Relaxed structures: I-42d CuGaSe2(110) on R-3m RbSmO2(10-14)

2 cells of CuGaSe2(110) on 3 of RbSmO2(10-14), with [1-10] along [20-2-1]; the film is strained by −2.7% and −2.9% in the plane and +2.4% along its normal. The learned potential PET-MAD placed the film on the substrate, for up to three pairs of terminations. DFT then relaxed up to 6 Å on each side of the interface, with the rest of the substrate held and the rest of the film rigid, and the same atoms of each slab alone.

The interface (24 Cu, 24 Ga, 42 O, 21 Rb, 48 Se and 21 Sm atoms), relaxed in r2SCAN+rVV10:
180
Lattice="0 7.7012 0 -10.7161 0 0 0 0 56" pbc="T T F"
Rb -10.707 5.52 7.225
Rb -7.135 5.52 7.225
Rb -3.563 5.52 7.225
O -8.933 0.279 7.476
O -5.361 0.279 7.476
O -1.789 0.279 7.476
Sm -7.147 1.642 7.717
Sm -3.575 1.642 7.717
Sm -0.003 1.642 7.717
O -8.93 3.217 7.822
O -5.358 3.217 7.822
O -1.786 3.217 7.822
O -7.144 1.851 9.873
O -3.572 1.851 9.873
O 0 1.851 9.873
Sm -8.932 3.369 10.08
Sm -5.36 3.369 10.08
Sm -1.788 3.369 10.08
Rb -8.926 7.115 10.094
Rb -5.354 7.115 10.094
Rb -1.782 7.115 10.094
O -7.145 4.831 10.365
O -3.573 4.831 10.365
O -0.001 4.831 10.365
O -8.93 3.377 12.396
O -5.358 3.377 12.396
O -1.786 3.377 12.396
Rb -7.144 1.074 12.635
Rb -3.572 1.074 12.635
Rb 0 1.074 12.635
Sm -7.144 4.925 12.635
Sm -3.572 4.925 12.635
Sm 0 4.925 12.635
O -8.93 6.472 12.875
O -5.358 6.472 12.875
O -1.786 6.472 12.875
O -7.144 5.033 15.008
O -3.572 5.033 15.008
O 0 5.033 15.008
Rb -8.93 2.731 15.248
Rb -5.358 2.731 15.248
Rb -1.786 2.731 15.248
Sm -8.93 6.581 15.248
Sm -5.358 6.581 15.248
Sm -1.786 6.581 15.248
O -7.144 0.428 15.487
O -3.572 0.428 15.487
O 0 0.428 15.487
O -8.93 6.69 17.621
O -5.358 6.69 17.621
O -1.786 6.69 17.621
Sm -7.144 0.537 17.86
Sm -3.572 0.537 17.86
Sm 0 0.537 17.86
Rb -7.144 4.387 17.86
Rb -3.572 4.387 17.86
Rb 0 4.387 17.86
O -8.93 2.085 18.099
O -5.358 2.085 18.099
O -1.786 2.085 18.099
O -7.137 0.617 20.214
O -3.579 0.628 20.225
O -0.022 0.638 20.22
Sm -8.939 2.115 20.49
Sm -5.375 2.159 20.503
Sm -1.785 2.152 20.465
Rb -1.771 6.036 20.45
Rb -8.938 6.057 20.498
Rb -5.394 6.084 20.496
O -0.002 3.697 20.726
O -7.137 3.729 20.805
O -3.604 3.738 20.793
O -8.945 2.223 22.785
O -5.367 2.266 22.784
O -1.808 2.274 22.802
Sm -0.011 3.9 22.981
Rb -3.533 0.055 23.122
Sm -7.257 3.714 23.077
Sm -3.489 3.742 23.067
O -8.909 5.271 23.089
O -1.826 5.268 23.063
Rb -0.073 0.006 23.444
Rb -7.138 7.688 23.629
O -5.509 5.006 24.165
Se -9.137 3.269 25.856
Ga -5.002 5.105 25.91
Se -3.695 3.03 26.203
Se -3.549 6.939 26.164
Se -9.102 7.083 26.334
Cu -4.759 1.031 26.9
Cu -10.153 5.046 26.889
Ga -9.954 1.475 27.093
Cu -8.118 3.152 28.048
Se -6.421 4.912 28.064
Se -6.569 1.259 28.318
Ga -2.52 3.195 28.272
Ga -7.745 6.85 28.329
Cu -2.706 7.051 28.327
Se -1.169 1.211 28.421
Se -1.189 5.184 28.383
Cu -5.3 5.058 30.199
Ga -5.214 1.284 30.327
Se -9.139 3.141 30.279
Se -3.814 3.209 30.329
Se -9.122 6.992 30.328
Se -3.894 6.987 30.348
Cu -10.516 1.207 30.368
Ga -10.544 5.074 30.352
Se -1.132 1.251 32.338
Ga -7.875 3.157 32.348
Cu -2.541 3.154 32.349
Se -6.49 5.101 32.338
Cu -7.898 7.004 32.349
Ga -2.517 7.007 32.348
Se -6.495 1.209 32.356
Se -1.137 5.059 32.356
Ga -10.553 1.231 34.374
Cu -5.22 1.231 34.37
Se -3.815 3.134 34.364
Se -9.17 3.176 34.383
Cu -10.578 5.082 34.37
Ga -5.195 5.082 34.374
Se -9.173 6.984 34.364
Se -3.812 7.027 34.383
Se -1.137 1.209 36.407
Se -6.49 1.251 36.389
Cu -7.898 3.154 36.4
Ga -2.517 3.157 36.398
Se -6.495 5.059 36.407
Se -1.132 5.101 36.389
Ga -7.875 7.007 36.398
Cu -2.541 7.004 36.4
Cu -10.578 1.231 38.421
Ga -5.195 1.231 38.425
Se -9.173 3.134 38.415
Se -3.812 3.176 38.434
Ga -10.553 5.082 38.425
Cu -5.22 5.082 38.421
Se -9.17 7.027 38.434
Se -3.815 6.984 38.415
Se -1.132 1.251 40.44
Ga -7.875 3.157 40.449
Se -6.49 5.101 40.44
Ga -2.517 7.007 40.449
Se -6.495 1.209 40.458
Cu -2.541 3.154 40.451
Se -1.137 5.059 40.458
Cu -7.898 7.004 40.451
Ga -10.553 1.231 42.476
Cu -5.22 1.231 42.471
Se -3.815 3.134 42.465
Se -9.17 3.176 42.485
Cu -10.578 5.082 42.471
Ga -5.195 5.082 42.476
Se -9.173 6.984 42.465
Se -3.812 7.027 42.485
Se -6.461 1.248 44.489
Se -1.136 1.231 44.539
Cu -7.88 3.152 44.483
Ga -2.521 3.184 44.489
Se -6.494 5.081 44.539
Se -1.103 5.099 44.489
Ga -7.879 7.034 44.489
Cu -2.522 7.003 44.483
Ga -5.125 1.187 46.523
Se -9.184 3.039 46.481
Se -3.871 3.23 46.472
Ga -10.483 5.037 46.523
Se -3.826 6.89 46.481
Se -9.229 7.08 46.472
Cu -0.131 1.215 46.77
Cu -5.489 5.066 46.77
Cu -2.074 3.083 47.931
Cu -7.431 6.934 47.931
Ga -7.361 3.304 47.992
Ga -2.003 7.155 47.992
Se -6.343 1.241 48.579
Se -0.985 5.091 48.579
Se -1.058 1.293 48.971
Se -6.416 5.143 48.971

The strained slab of I-42d CuGaSe2(110) alone (24 Cu, 24 Ga and 48 Se atoms), relaxed in r2SCAN+rVV10:
96
Lattice="0 7.7012 0 -10.7161 0 0 0 0 38.4" pbc="T T F"
Se -9.184 3.109 7.636
Se -3.825 6.961 7.637
Se -3.761 3.053 8.022
Se -9.119 6.902 8.022
Ga -10.126 1.27 8.624
Ga -4.767 5.121 8.625
Cu -4.83 1.044 8.676
Cu -10.188 4.894 8.676
Cu -8.239 3.025 9.822
Cu -2.882 6.875 9.823
Se -1.234 0.994 10.134
Se -6.63 1.196 10.134
Ga -2.537 3 10.083
Se -6.593 4.844 10.134
Se -1.272 5.046 10.135
Ga -7.895 6.851 10.083
Cu -10.634 1.12 12.126
Ga -5.28 1.15 12.127
Se -9.248 3.047 12.064
Se -3.861 3.068 12.123
Ga -10.638 5.001 12.127
Cu -5.276 4.97 12.126
Se -9.22 6.919 12.123
Se -3.891 6.897 12.065
Se -6.575 1.098 14.146
Se -1.213 1.14 14.128
Ga -7.955 3.047 14.137
Cu -2.621 3.044 14.139
Se -1.217 4.949 14.146
Se -6.571 4.991 14.128
Cu -7.979 6.894 14.139
Ga -2.597 6.897 14.137
Ga -10.633 1.121 16.164
Cu -5.3 1.121 16.16
Se -3.895 3.023 16.154
Se -9.251 3.066 16.173
Cu -10.658 4.971 16.16
Ga -5.275 4.972 16.164
Se -9.253 6.874 16.154
Se -3.892 6.917 16.173
Se -6.571 1.14 18.179
Se -1.217 1.098 18.197
Cu -7.979 3.044 18.19
Ga -2.597 3.047 18.188
Se -6.575 4.949 18.197
Se -1.213 4.991 18.179
Ga -7.955 6.897 18.188
Cu -2.621 6.894 18.19
Cu -10.658 1.121 20.211
Ga -5.275 1.121 20.215
Se -9.253 3.023 20.205
Se -3.892 3.066 20.224
Ga -10.633 4.972 20.215
Cu -5.3 4.971 20.211
Se -9.251 6.917 20.224
Se -3.895 6.874 20.205
Se -6.575 1.098 22.248
Se -1.213 1.14 22.23
Ga -7.955 3.047 22.239
Cu -2.621 3.044 22.241
Se -1.217 4.949 22.248
Se -6.571 4.991 22.23
Cu -7.979 6.894 22.241
Ga -2.597 6.897 22.239
Ga -10.633 1.121 24.266
Cu -5.3 1.121 24.261
Se -3.895 3.023 24.255
Se -9.251 3.066 24.275
Cu -10.658 4.971 24.261
Ga -5.275 4.972 24.266
Se -9.253 6.874 24.255
Se -3.892 6.917 24.275
Se -6.541 1.138 26.279
Se -1.216 1.121 26.329
Cu -7.961 3.042 26.272
Ga -2.602 3.074 26.279
Se -6.574 4.971 26.329
Se -1.183 4.988 26.279
Ga -7.96 6.924 26.279
Cu -2.603 6.892 26.272
Ga -5.206 1.077 28.313
Se -9.264 2.929 28.271
Se -3.951 3.12 28.262
Ga -10.564 4.927 28.313
Se -3.906 6.779 28.271
Se -9.309 6.97 28.262
Cu -0.211 1.105 28.56
Cu -5.57 4.955 28.56
Cu -2.154 2.973 29.721
Cu -7.512 6.824 29.721
Ga -7.442 3.194 29.782
Ga -2.083 7.045 29.782
Se -6.423 1.131 30.369
Se -1.065 4.981 30.369
Se -1.138 1.183 30.761
Se -6.496 5.033 30.761
